Relaxed structures from a DFT study of these cases:
- tetrakis(dimethylamido)hafnium adsorbed on a full inhibitor layer of methoxytrimethylsilane (bound by SiMe3(OMe) → SiC4H11O* + ½ H2; 2.7 per nm²) on bare W(110)
- the reaction Hf(NMe2)4 → C8H23HfN4* + H* (by C-H scission; Hf(NMe2)4 = tetrakis(dimethylamido)hafnium) at a full inhibitor layer of methoxytrimethylsilane (bound by SiMe3(OMe) → SiC4H11O* + ½ H2; 2.7 per nm²) on bare W(110)
- the reaction [C4H11OSi]* + Hf(NMe2)4 → NMe2* + [C4H11OSi]Hf(NMe2)3* (Hf(NMe2)4 = tetrakis(dimethylamido)hafnium) at a full inhibitor layer of methoxytrimethylsilane (bound by SiMe3(OMe) → SiC4H11O* + ½ H2; 2.7 per nm²) on bare W(110)
- the reaction Hf(NMe2)4 → Hf(NMe2)3* + NMe2* (Hf(NMe2)4 = tetrakis(dimethylamido)hafnium) at a full inhibitor layer of methoxytrimethylsilane (bound by SiMe3(OMe) → SiC4H11O* + ½ H2; 2.7 per nm²) on bare W(110)
- tetrakis(dimethylamido)hafnium adsorbed on a full inhibitor layer of methoxytrimethylsilane (bound by SiMe3(OMe) → SiC4H11O* + ½ H2; 2.7 per nm²), less one molecule per cell, on bare W(110)
- the reaction Hf(NMe2)4 → C8H23HfN4* + H* (by C-H scission; Hf(NMe2)4 = tetrakis(dimethylamido)hafnium) at a full inhibitor layer of methoxytrimethylsilane (bound by SiMe3(OMe) → SiC4H11O* + ½ H2; 2.7 per nm²), less one molecule per cell, on bare W(110)

They can include metastable forms and reference structures, such as a clean host or a free molecule. Learned potentials proposed many of the starting structures, and made any amorphous part.

A slab (C24H68HfN4O4Si4W84), relaxed in r2SCAN+rVV10 with the first 42 atoms held:
189
Lattice="12.9382 0 0 -5.9863 11.47 0 0 0 32.5" pbc="T T F"
W 3.862 0.273 6
W 11.586 0.819 6
W 6.373 1.365 6
W 1.159 1.912 6
W 8.883 2.458 6
W 3.669 3.004 6
W -1.545 3.55 6
W 6.179 4.096 6
W 0.965 4.643 6
W 8.69 5.189 6
W 3.476 5.735 6
W -1.738 6.281 6
W 5.986 6.827 6
W 0.772 7.374 6
W 8.497 7.92 6
W 3.283 8.466 6
W -1.931 9.012 6
W 5.793 9.558 6
W 0.579 10.104 6
W -4.635 10.651 6
W 3.09 11.197 6
W 0 0 8.235
W 7.724 0.546 8.235
W 2.51 1.092 8.235
W 10.235 1.639 8.235
W 5.021 2.185 8.235
W -0.193 2.731 8.235
W 7.531 3.277 8.235
W 2.317 3.823 8.235
W 10.042 4.37 8.235
W 4.828 4.916 8.235
W -0.386 5.462 8.235
W 7.338 6.008 8.235
W 2.124 6.554 8.235
W -3.09 7.101 8.235
W 4.635 7.647 8.235
W -0.579 8.193 8.235
W 7.145 8.739 8.235
W 1.931 9.285 8.235
W -3.283 9.832 8.235
W 4.441 10.378 8.235
W -0.772 10.924 8.235
W 3.868 0.283 10.472
W 11.588 0.805 10.454
W 6.376 1.376 10.475
W 1.157 1.91 10.48
W 8.886 2.455 10.477
W 3.676 3.017 10.481
W -1.549 3.538 10.465
W 6.175 4.122 10.48
W 0.971 4.641 10.462
W 8.679 5.176 10.494
W 3.464 5.732 10.47
W -1.732 6.286 10.469
W 5.986 6.83 10.487
W 0.768 7.377 10.456
W 8.492 7.905 10.473
W 3.292 8.473 10.462
W -1.921 9.02 10.478
W 5.8 9.563 10.493
W 0.576 10.101 10.467
W -4.639 10.641 10.468
W 3.097 11.2 10.47
W 7.667 0.496 12.645
W 2.501 1.109 12.599
W 10.258 1.603 12.625
W -0.227 2.7 12.607
W -0.362 5.483 12.583
W 2.15 6.568 12.602
W -3.062 7.125 12.595
W 4.624 7.612 12.616
W 1.92 9.278 12.583
W -3.252 9.792 12.608
W 4.988 2.215 12.664
W 7.623 3.263 12.708
W 2.257 3.833 12.707
W 10.121 4.42 12.691
W 4.835 4.903 12.682
W -0.559 8.169 12.728
W 7.118 8.756 12.676
W 4.391 10.346 12.701
W -0.812 10.984 12.682
W 6.952 11.463 12.706
W 7.365 6.039 12.773
C 8.613 1.818 14.111
H 7.904 0.979 14.519
C -2.202 10.665 14.528
C 4.906 3.675 14.604
H -3.037 9.892 14.631
H 5.045 2.547 14.708
H -2.014 4.665 14.667
H 7.092 9.142 14.72
C 7.079 10.279 14.657
Si 8.258 4.261 14.921
H 3.37 0.13 14.956
H 9.189 1.983 15.029
O 2.143 3.81 14.977
H 5.829 4.061 15.041
O 7.573 5.858 14.956
O -0.358 8.571 15.049
O 4.295 10.308 14.981
H 2.256 10.126 15.101
H -4.911 10.573 15.125
H 0.287 2.993 15.3
C 10.091 4.504 15.402
H 1.091 7.162 15.386
H 0.376 4.766 15.453
H 11.561 1.623 15.602
H 8.618 7.502 15.629
C 0.895 3.828 15.665
H 3.634 6.473 15.719
C 3.133 9.938 15.73
Si 3.587 4.018 15.83
Si -1.145 9.867 15.815
Si 5.718 10.648 15.837
C 0.217 7.568 15.899
H 6.595 0.157 15.96
H 10.419 3.655 16.009
H -2.817 5.407 16.021
C 7.807 6.838 15.952
H 3.178 8.878 15.993
H -0.511 6.771 16.068
H 6.898 7.427 16.071
C 11.641 0.935 16.447
H 7.063 2.618 16.438
C 3.646 5.742 16.533
C 7.573 3.574 16.572
H 3.058 10.553 16.633
H 1.053 3.713 16.743
C 0.035 11.028 16.668
H 3.333 1.77 16.831
H -2.737 8.22 16.794
H 8.062 6.352 16.9
H 0.517 8.004 16.858
H -0.387 1.175 17.005
H 6.867 4.272 17.027
H 10.788 1.086 17.115
H 4.569 5.88 17.105
H 5.38 8.515 17.105
C 3.572 2.763 17.224
H 2.806 5.939 17.207
C -2.192 9.091 17.167
H 5.43 0.238 17.291
H 8.385 3.423 17.289
C 5.696 9.533 17.349
H 0.724 10.501 17.333
H -2.93 9.815 17.524
H -0.98 4.929 17.6
H 4.57 2.712 17.671
H 6.698 9.472 17.784
H 2.865 2.993 18.024
H -1.6 8.774 18.03
H 5.025 9.909 18.126
H -1.977 6.222 18.274
H 6.252 6.488 18.409
C -1.319 5.39 18.538
H 7.723 1.234 18.595
H 9.422 1.699 18.739
H -0.86 2.744 18.829
H 8.38 7.837 18.836
H -0.43 5.806 19.039
H 6.086 4.927 19.233
C 8.512 1.506 19.313
C 6.464 5.947 19.342
N -2.009 4.44 19.375
N 7.875 5.936 19.641
C -1.171 3.309 19.721
C 8.418 7.273 19.781
H 8.695 0.626 19.951
N 8.149 2.667 20.091
H 5.883 6.447 20.134
H -3.467 7.236 20.09
H 6.091 2.204 20.257
H -0.26 3.618 20.257
Hf 9.109 4.453 20.277
H 11.23 2.607 20.373
H 7.877 7.859 20.54
C 6.964 2.431 20.889
H 6.714 3.314 21.488
H 7.095 1.59 21.586
N 9.362 4.866 22.266
H -1.576 4.237 22.412
H 7.41 5.612 22.486
C -2.381 4.625 23.042
C 8.298 5.4 23.088
H -2.011 5.547 23.516
H 8.596 6.342 23.576
H 10.383 3.896 23.849
H 8.003 4.702 23.888

A slab (C16H44O4Si4W84), relaxed in r2SCAN+rVV10 with the first 42 atoms held:
152
Lattice="12.9382 0 0 -5.9863 11.47 0 0 0 25" pbc="T T F"
W 3.862 0.273 6
W 11.586 0.819 6
W 6.373 1.365 6
W 1.159 1.912 6
W 8.883 2.458 6
W 3.669 3.004 6
W -1.545 3.55 6
W 6.179 4.096 6
W 0.965 4.643 6
W 8.69 5.189 6
W 3.476 5.735 6
W -1.738 6.281 6
W 5.986 6.827 6
W 0.772 7.374 6
W 8.497 7.92 6
W 3.283 8.466 6
W -1.931 9.012 6
W 5.793 9.558 6
W 0.579 10.104 6
W -4.635 10.651 6
W 3.09 11.197 6
W 0 0 8.235
W 7.724 0.546 8.235
W 2.51 1.092 8.235
W 10.235 1.639 8.235
W 5.021 2.185 8.235
W -0.193 2.731 8.235
W 7.531 3.277 8.235
W 2.317 3.823 8.235
W 10.042 4.37 8.235
W 4.828 4.916 8.235
W -0.386 5.462 8.235
W 7.338 6.008 8.235
W 2.124 6.554 8.235
W -3.09 7.101 8.235
W 4.635 7.647 8.235
W -0.579 8.193 8.235
W 7.145 8.739 8.235
W 1.931 9.285 8.235
W -3.283 9.832 8.235
W 4.441 10.378 8.235
W -0.772 10.924 8.235
W 3.869 0.281 10.472
W 11.587 0.806 10.455
W 6.375 1.374 10.478
W 1.156 1.912 10.479
W 8.885 2.452 10.477
W 3.676 3.017 10.48
W -1.551 3.538 10.465
W 6.177 4.121 10.482
W 0.971 4.64 10.46
W 8.679 5.176 10.495
W 3.465 5.732 10.468
W -1.734 6.288 10.465
W 5.989 6.831 10.488
W 0.768 7.376 10.453
W 8.493 7.908 10.476
W 3.294 8.472 10.461
W -1.923 9.022 10.481
W 5.802 9.565 10.494
W 0.574 10.101 10.47
W -4.641 10.641 10.468
W 3.097 11.198 10.47
W 7.667 0.489 12.648
W 2.496 1.121 12.585
W 10.258 1.602 12.625
W -0.231 2.705 12.612
W -0.366 5.476 12.573
W 2.155 6.566 12.595
W -3.065 7.123 12.595
W 4.63 7.61 12.616
W 1.925 9.275 12.582
W -3.244 9.798 12.621
W 4.982 2.203 12.663
W 7.63 3.26 12.711
W 2.253 3.832 12.708
W 10.115 4.426 12.685
W 4.834 4.902 12.675
W -0.548 8.153 12.718
W 7.122 8.756 12.681
W 4.396 10.344 12.7
W -0.814 10.975 12.703
W -5.982 11.467 12.708
W 7.363 6.039 12.776
C 8.609 1.808 14.114
H 7.896 0.98 14.531
C 4.925 3.679 14.586
H -3.02 9.854 14.647
C -2.12 10.551 14.584
H 5.079 2.552 14.692
H -2.083 4.791 14.729
H 7.088 9.166 14.732
C 7.079 10.303 14.666
Si 8.248 4.238 14.947
H 3.524 0.031 15.028
H 9.213 1.967 15.014
O 2.151 3.923 14.994
H 5.846 4.081 15.01
O 7.526 5.82 14.956
O -0.311 8.409 15.016
O 4.303 10.284 14.976
H 0.109 3.967 15.144
H 2.266 10.087 15.099
H -4.909 10.595 15.13
H 1.241 7.096 15.319
C 10.06 4.532 15.468
H 11.608 1.659 15.623
C 0.965 3.61 15.728
C 3.148 9.871 15.712
Si 3.62 4.006 15.83
H 3.871 6.447 15.823
H -0.358 6.503 15.838
C 0.3 7.375 15.801
H 8.331 7.54 15.761
Si -1.118 9.656 15.843
Si 5.71 10.667 15.843
H 0.886 2.529 15.853
H 3.199 8.799 15.918
H 10.44 3.67 16.022
C 7.548 6.804 15.972
H 6.58 7.308 15.972
H 10.041 5.401 16.138
H 0.613 11.417 16.072
H 6.959 2.597 16.381
C 11.561 0.951 16.454
C 7.553 3.492 16.573
C 3.773 5.692 16.61
H -2.704 7.936 16.645
H 3.076 10.437 16.645
H 3.355 1.708 16.709
H 0.978 4.107 16.704
H 0.497 7.737 16.816
C 0.054 10.778 16.757
H 7.724 6.336 16.945
H 10.613 1.089 16.985
H 6.917 4.202 17.109
C -2.187 8.78 17.109
H -0.573 1.177 17.161
C 3.569 2.684 17.156
H 8.369 3.212 17.245
H 4.662 5.739 17.247
H 2.908 5.94 17.232
H 5.363 8.556 17.158
C 5.714 9.569 17.368
H 0.757 10.232 17.392
H -0.541 11.421 17.413
H -2.948 9.462 17.5
H 4.549 2.619 17.637
H 6.732 9.489 17.762
H 2.827 2.87 17.936
H -1.617 8.4 17.96
H 5.087 9.976 18.166

A slab (C16H44O4Si4W84), relaxed in r2SCAN+rVV10 with the first 42 atoms held:
152
Lattice="12.9382 0 0 -5.9863 11.47 0 0 0 25" pbc="T T F"
W 3.862 0.273 6
W 11.586 0.819 6
W 6.373 1.365 6
W 1.159 1.912 6
W 8.883 2.458 6
W 3.669 3.004 6
W -1.545 3.55 6
W 6.179 4.096 6
W 0.965 4.643 6
W 8.69 5.189 6
W 3.476 5.735 6
W -1.738 6.281 6
W 5.986 6.827 6
W 0.772 7.374 6
W 8.497 7.92 6
W 3.283 8.466 6
W -1.931 9.012 6
W 5.793 9.558 6
W 0.579 10.104 6
W -4.635 10.651 6
W 3.09 11.197 6
W 0 0 8.235
W 7.724 0.546 8.235
W 2.51 1.092 8.235
W 10.235 1.639 8.235
W 5.021 2.185 8.235
W -0.193 2.731 8.235
W 7.531 3.277 8.235
W 2.317 3.823 8.235
W 10.042 4.37 8.235
W 4.828 4.916 8.235
W -0.386 5.462 8.235
W 7.338 6.008 8.235
W 2.124 6.554 8.235
W -3.09 7.101 8.235
W 4.635 7.647 8.235
W -0.579 8.193 8.235
W 7.145 8.739 8.235
W 1.931 9.285 8.235
W -3.283 9.832 8.235
W 4.441 10.378 8.235
W -0.772 10.924 8.235
W 3.865 0.277 10.47
W 11.583 0.811 10.459
W 6.377 1.372 10.47
W 1.148 1.913 10.478
W 8.88 2.455 10.476
W 3.668 3.011 10.469
W -1.552 3.538 10.473
W 6.171 4.123 10.474
W 0.958 4.642 10.451
W 8.676 5.175 10.5
W 3.467 5.726 10.478
W -1.741 6.284 10.471
W 5.996 6.837 10.485
W 0.775 7.371 10.458
W 8.498 7.91 10.482
W 3.295 8.473 10.462
W -1.922 9.017 10.482
W 5.802 9.57 10.489
W 0.572 10.099 10.469
W -4.638 10.639 10.47
W 3.094 11.2 10.47
W 7.662 0.498 12.638
W 2.451 1.078 12.581
W 10.245 1.617 12.629
W 4.962 2.192 12.634
W -0.191 2.705 12.633
W -0.33 5.423 12.584
W 2.167 6.561 12.608
W -3.054 7.112 12.594
W 4.631 7.631 12.621
W 1.928 9.277 12.586
W 7.559 3.278 12.721
W 2.331 3.821 12.694
W 10.112 4.413 12.686
W 4.843 4.958 12.654
W -0.531 8.127 12.707
W 7.129 8.765 12.671
W -3.24 9.804 12.651
W 4.391 10.349 12.698
W -0.814 10.961 12.705
W 6.94 11.468 12.708
W 7.34 6.034 12.788
C 8.573 1.828 14.1
C 3.91 3.655 14.393
H 7.875 0.989 14.525
H 4.6 2.749 14.608
C -1.942 10.432 14.625
H 4.567 4.541 14.703
H 7.05 9.175 14.716
H -3.061 10.292 14.697
C 7.032 10.313 14.664
H -2.134 4.512 14.823
Si 8.149 4.325 14.923
O 7.699 6.018 14.948
O -0.328 8.149 14.942
H 9.172 2.012 14.996
O 4.257 10.275 14.966
H -1.81 11.451 15.015
H 2.218 10.06 15.071
H -4.965 10.607 15.146
H 2.639 1.016 15.308
H 1.337 6.978 15.285
H -0.22 6.134 15.39
C 9.951 4.424 15.535
H 11.582 1.664 15.643
C 0.304 7.063 15.627
H 1.073 1.708 15.65
C 3.101 9.818 15.676
H 5.92 6.624 15.815
H 3.159 8.737 15.828
Si -1.259 9.245 15.837
Si 5.657 10.664 15.843
H -3.177 7.725 15.944
C 2.108 1.686 15.989
Si 2.869 3.392 15.96
C 7.001 6.688 15.987
H 7.305 7.734 15.979
H 10.193 3.551 16.148
H -0.246 3.813 16.248
O 1.692 4.537 16.173
H 10.017 5.321 16.159
H 6.159 3.931 16.336
H 7.266 2.571 16.446
C 7.21 3.66 16.415
C 11.487 0.944 16.459
H 0.476 10.846 16.513
H 3.018 10.337 16.635
H 0.285 7.239 16.708
C -2.578 8.246 16.699
H 10.509 1.079 16.934
C 0.541 4.175 16.918
H 2.156 1.241 16.99
H 7.259 6.252 16.954
C -0.137 10.116 17.048
H 5.395 8.527 17.131
H 12.249 1.161 17.213
H -3.249 8.902 17.262
H 7.592 4.05 17.364
H -2.177 7.503 17.393
C 5.664 9.56 17.361
C 3.928 3.538 17.5
H 0.172 5.051 17.455
H 4.697 2.766 17.571
H 4.413 4.513 17.582
H 0.527 9.445 17.598
H 0.75 3.393 17.659
H 6.665 9.55 17.803
H -0.735 10.662 17.783
H 4.976 9.921 18.13
H 3.266 3.429 18.366

A slab (C24H68HfN4O4Si4W84), relaxed in r2SCAN+rVV10 with the first 42 atoms held:
189
Lattice="12.9382 0 0 -5.9863 11.47 0 0 0 32.5" pbc="T T F"
W 3.862 0.273 6
W 11.586 0.819 6
W 6.373 1.365 6
W 1.159 1.912 6
W 8.883 2.458 6
W 3.669 3.004 6
W -1.545 3.55 6
W 6.179 4.096 6
W 0.965 4.643 6
W 8.69 5.189 6
W 3.476 5.735 6
W -1.738 6.281 6
W 5.986 6.827 6
W 0.772 7.374 6
W 8.497 7.92 6
W 3.283 8.466 6
W -1.931 9.012 6
W 5.793 9.558 6
W 0.579 10.104 6
W -4.635 10.651 6
W 3.09 11.197 6
W 0 0 8.235
W 7.724 0.546 8.235
W 2.51 1.092 8.235
W 10.235 1.639 8.235
W 5.021 2.185 8.235
W -0.193 2.731 8.235
W 7.531 3.277 8.235
W 2.317 3.823 8.235
W 10.042 4.37 8.235
W 4.828 4.916 8.235
W -0.386 5.462 8.235
W 7.338 6.008 8.235
W 2.124 6.554 8.235
W -3.09 7.101 8.235
W 4.635 7.647 8.235
W -0.579 8.193 8.235
W 7.145 8.739 8.235
W 1.931 9.285 8.235
W -3.283 9.832 8.235
W 4.441 10.378 8.235
W -0.772 10.924 8.235
W 3.872 0.283 10.466
W 11.582 0.812 10.452
W 6.379 1.371 10.472
W 1.154 1.914 10.474
W 8.878 2.456 10.482
W 3.673 3.013 10.479
W -1.554 3.539 10.465
W 6.169 4.11 10.486
W 0.969 4.643 10.463
W 8.674 5.174 10.496
W 3.469 5.733 10.48
W -1.734 6.283 10.465
W 5.99 6.828 10.493
W 0.773 7.377 10.458
W 8.493 7.907 10.47
W 3.299 8.473 10.472
W -1.918 9.019 10.472
W 5.799 9.564 10.497
W 0.581 10.1 10.468
W -4.642 10.642 10.46
W 3.099 11.197 10.473
W 7.663 0.499 12.646
W 2.489 1.126 12.575
W 10.242 1.611 12.631
W -0.232 2.701 12.607
W -0.359 5.47 12.58
W 2.136 6.567 12.622
W -3.056 7.121 12.583
W 1.932 9.284 12.596
W -3.239 9.792 12.6
W 0.006 0.009 12.681
W 4.956 2.205 12.712
W 7.585 3.289 12.724
W 2.249 3.826 12.697
W 10.122 4.413 12.692
W 4.867 4.876 12.676
W 4.649 7.639 12.656
W -0.547 8.16 12.704
W 7.12 8.757 12.668
W 4.402 10.348 12.709
W -0.806 10.966 12.686
W 7.388 6.047 12.773
H 3.842 6.282 13.721
C 8.565 1.842 14.108
H 7.836 1.017 14.507
C -2.091 10.554 14.536
H -2.952 9.805 14.609
C 7.191 10.301 14.587
C 4.897 3.294 14.671
H -2.024 4.465 14.708
H 6.916 9.195 14.696
H 5.111 4.415 14.763
H 3.517 0.027 14.927
Si 8.216 4.338 14.931
H 9.136 2.009 15.025
O 2.226 3.971 15.048
O 7.7 6.011 15.001
H 5.811 2.902 15.131
O -0.524 8.342 15.075
O 4.491 10.304 15.08
H -4.769 10.405 15.068
H 0.314 4.675 15.247
H -3.536 7.144 15.336
H 2.504 9.875 15.292
H 11.511 1.794 15.44
C 10.063 4.368 15.43
H 0.547 6.651 15.435
H 0.484 2.933 15.469
H 5.011 6.665 15.477
H 2.711 7.597 15.52
H -1.205 6.478 15.64
C 0.944 3.901 15.678
H 2.069 1.05 15.755
Si 3.481 3.143 15.84
C 8.407 6.958 15.772
C -0.351 7.136 15.812
H 7.864 7.902 15.763
Si -1.116 9.724 15.846
Si 5.923 10.838 15.805
C 3.297 10.37 15.856
H 0.728 11.368 15.88
H 10.276 3.449 15.98
H 3.003 11.406 16.028
H 10.194 5.202 16.124
C 11.681 1.146 16.302
C 2.714 1.556 16.478
H 2.496 6.117 16.473
C 5.083 7.092 16.473
C 2.725 7.184 16.545
C 7.517 3.791 16.625
C 0.211 10.769 16.63
H 7.448 2.704 16.724
H 3.469 0.855 16.837
H -0.379 1.5 16.848
H 1.043 4.048 16.762
H 6.529 4.215 16.798
H 8.51 6.596 16.803
H 3.444 9.859 16.812
H 6.056 7.229 16.923
H -0.255 7.341 16.884
H 10.827 1.219 16.987
H -2.834 8.31 17.028
H 1.935 7.684 17.117
N 4.01 7.409 17.185
H 0.942 10.16 17.172
H 2.1 1.832 17.342
H 4.455 4.938 17.299
C -2.186 9.148 17.286
H 8.183 4.152 17.418
H 7.062 9.254 17.382
H -0.253 11.444 17.357
C 3.898 4.013 17.452
C 6.249 9.979 17.457
H -2.831 9.976 17.597
H 5.379 9.439 17.836
H 4.535 3.336 18.033
H 3.022 4.234 18.067
H -1.59 8.856 18.157
H 6.534 10.72 18.208
H 0.938 6.529 18.826
H 2.516 11.324 18.771
H 4.153 10.722 19.064
H 1.221 4.82 19.18
H 5.682 5.806 19.295
H 7.169 6.76 19.251
Hf 3.698 7.713 19.274
C 3.137 10.74 19.466
C 1.288 5.837 19.598
H 0.583 9.984 19.571
N 2.617 9.397 19.651
C 6.278 6.539 19.858
N 2.634 6.155 20.025
N 5.508 7.739 20.134
C 1.283 9.44 20.222
H 7.164 9.038 20.267
H 0.576 5.889 20.435
H 0.892 8.433 20.378
H 3.167 11.287 20.42
H 3.148 4.181 20.589
H 6.611 6.045 20.781
C 6.269 8.747 20.834
C 3.109 5.199 21.005
H 5.662 9.642 20.99
H 1.284 9.951 21.195
H 4.11 5.463 21.349
H 6.6 8.387 21.818
H 2.45 5.17 21.884

A slab (C24H68HfN4O4Si4W84), relaxed in r2SCAN+rVV10 with the first 42 atoms held:
189
Lattice="12.9382 0 0 -5.9863 11.47 0 0 0 32.5" pbc="T T F"
W 3.862 0.273 6
W 11.586 0.819 6
W 6.373 1.365 6
W 1.159 1.912 6
W 8.883 2.458 6
W 3.669 3.004 6
W -1.545 3.55 6
W 6.179 4.096 6
W 0.965 4.643 6
W 8.69 5.189 6
W 3.476 5.735 6
W -1.738 6.281 6
W 5.986 6.827 6
W 0.772 7.374 6
W 8.497 7.92 6
W 3.283 8.466 6
W -1.931 9.012 6
W 5.793 9.558 6
W 0.579 10.104 6
W -4.635 10.651 6
W 3.09 11.197 6
W 0 0 8.235
W 7.724 0.546 8.235
W 2.51 1.092 8.235
W 10.235 1.639 8.235
W 5.021 2.185 8.235
W -0.193 2.731 8.235
W 7.531 3.277 8.235
W 2.317 3.823 8.235
W 10.042 4.37 8.235
W 4.828 4.916 8.235
W -0.386 5.462 8.235
W 7.338 6.008 8.235
W 2.124 6.554 8.235
W -3.09 7.101 8.235
W 4.635 7.647 8.235
W -0.579 8.193 8.235
W 7.145 8.739 8.235
W 1.931 9.285 8.235
W -3.283 9.832 8.235
W 4.441 10.378 8.235
W -0.772 10.924 8.235
W 3.871 0.281 10.468
W 11.582 0.81 10.452
W 6.379 1.373 10.472
W 1.155 1.913 10.475
W 8.879 2.458 10.482
W 3.673 3.012 10.482
W -1.553 3.539 10.463
W 6.169 4.112 10.487
W 0.969 4.642 10.462
W 8.674 5.176 10.494
W 3.467 5.73 10.479
W -1.733 6.284 10.467
W 5.989 6.831 10.49
W 0.77 7.377 10.458
W 8.494 7.906 10.472
W 3.299 8.474 10.469
W -1.918 9.016 10.475
W 5.8 9.565 10.494
W 0.58 10.099 10.468
W -4.641 10.641 10.462
W 3.099 11.199 10.472
W 7.666 0.504 12.644
W 2.487 1.126 12.58
W 10.249 1.613 12.625
W -0.229 2.701 12.604
W -0.356 5.468 12.58
W 2.143 6.566 12.618
W -3.054 7.125 12.59
W 4.644 7.638 12.639
W 1.935 9.289 12.589
W -3.236 9.788 12.609
W 0.005 0.003 12.683
W 4.957 2.207 12.711
W 7.594 3.29 12.722
W 2.246 3.826 12.707
W 10.115 4.419 12.694
W 4.862 4.879 12.673
W -0.537 8.143 12.716
W 7.12 8.758 12.666
W 4.397 10.35 12.718
W -0.805 10.97 12.676
W 7.376 6.056 12.772
H 3.845 6.305 13.736
C 8.586 1.853 14.102
H 7.864 1.034 14.512
C -2.093 10.518 14.527
H -2.928 9.746 14.62
C 7.164 10.291 14.605
C 4.893 3.307 14.669
H -2.013 4.613 14.659
H 6.943 9.178 14.708
H 5.086 4.426 14.78
Si 8.228 4.34 14.936
H -2.48 11.448 14.938
H 9.175 2.026 15.009
O 2.249 4.021 15.021
O 7.581 5.952 14.964
O -0.309 8.437 15.046
O 4.442 10.332 15.045
H 5.808 2.92 15.133
H -4.798 10.426 15.083
H 0.405 4.888 15.202
H 1.049 6.94 15.346
H 2.462 9.859 15.3
H 11.608 1.817 15.411
C 10.079 4.529 15.392
H 1.984 1.089 15.583
H 0.45 3.171 15.625
H 8.74 7.553 15.555
C 0.991 4.117 15.7
H 6.626 0.053 15.819
Si 3.459 3.129 15.826
Si -1.055 9.743 15.828
C 3.253 10.386 15.84
Si 5.871 10.839 15.807
C 7.897 6.952 15.915
C 0.248 7.431 15.899
H 10.366 3.688 16.029
H -2.783 5.452 15.977
H 7.029 7.601 16.032
H 2.944 11.42 15.994
H 3.58 6.185 16.145
H 4.683 7.551 16.095
H -0.521 6.7 16.163
H 2.939 7.825 16.164
C 11.693 1.161 16.28
C 2.605 1.55 16.357
C 3.74 7.197 16.542
C 7.582 3.728 16.624
C 0.158 10.922 16.591
H 7.528 2.637 16.681
H 1.152 4.384 16.75
H 3.3 0.812 16.759
H 6.591 4.126 16.839
H 0.657 7.885 16.809
H 3.423 9.906 16.808
H 10.807 1.284 16.914
H -0.382 1.468 16.876
H 8.136 6.49 16.878
H -2.656 8.144 16.878
H 1.946 1.838 17.184
C -2.073 9.003 17.217
H 0.917 10.409 17.188
H 5.605 0.127 17.263
H 8.256 4.063 17.42
H 4.563 4.735 17.424
H 5.853 8.882 17.395
C 6.078 9.947 17.439
C 3.88 3.891 17.48
H -2.776 9.749 17.601
H 7.126 10.04 17.744
H 5.875 6.796 18.049
N 3.768 7.185 17.98
H 4.377 3.116 18.076
H 3.009 4.22 18.054
H -1.452 8.679 18.058
H 5.482 10.379 18.248
H 8.079 0.362 18.535
C 4.939 6.808 18.605
H 3.703 11.266 19.005
H 1.18 6.465 19.179
H 0.113 10.491 19.304
C 2.649 11.263 19.297
H 4.884 6.108 19.445
N 2.153 9.91 19.443
Hf 3.387 8.267 19.748
C 0.795 9.928 19.957
H 6.625 8.34 20.113
H 0.4 8.915 20.058
H 8.554 0.359 20.239
C 1.222 6.251 20.254
H 1.365 5.165 20.365
H 0.236 6.496 20.681
H 6.753 9.959 20.83
N 2.287 7.002 20.886
C 6.285 8.967 20.939
N 4.845 9.054 20.938
H 0.742 10.405 20.95
H 6.665 8.536 21.878
H 4.76 10.927 21.938
C 4.37 9.901 22.017
H 3.275 9.964 22.014
C 2.374 6.728 22.303
H 2.555 5.661 22.498
H 1.445 7 22.827
H 3.194 7.293 22.75
H 4.672 9.512 23.002
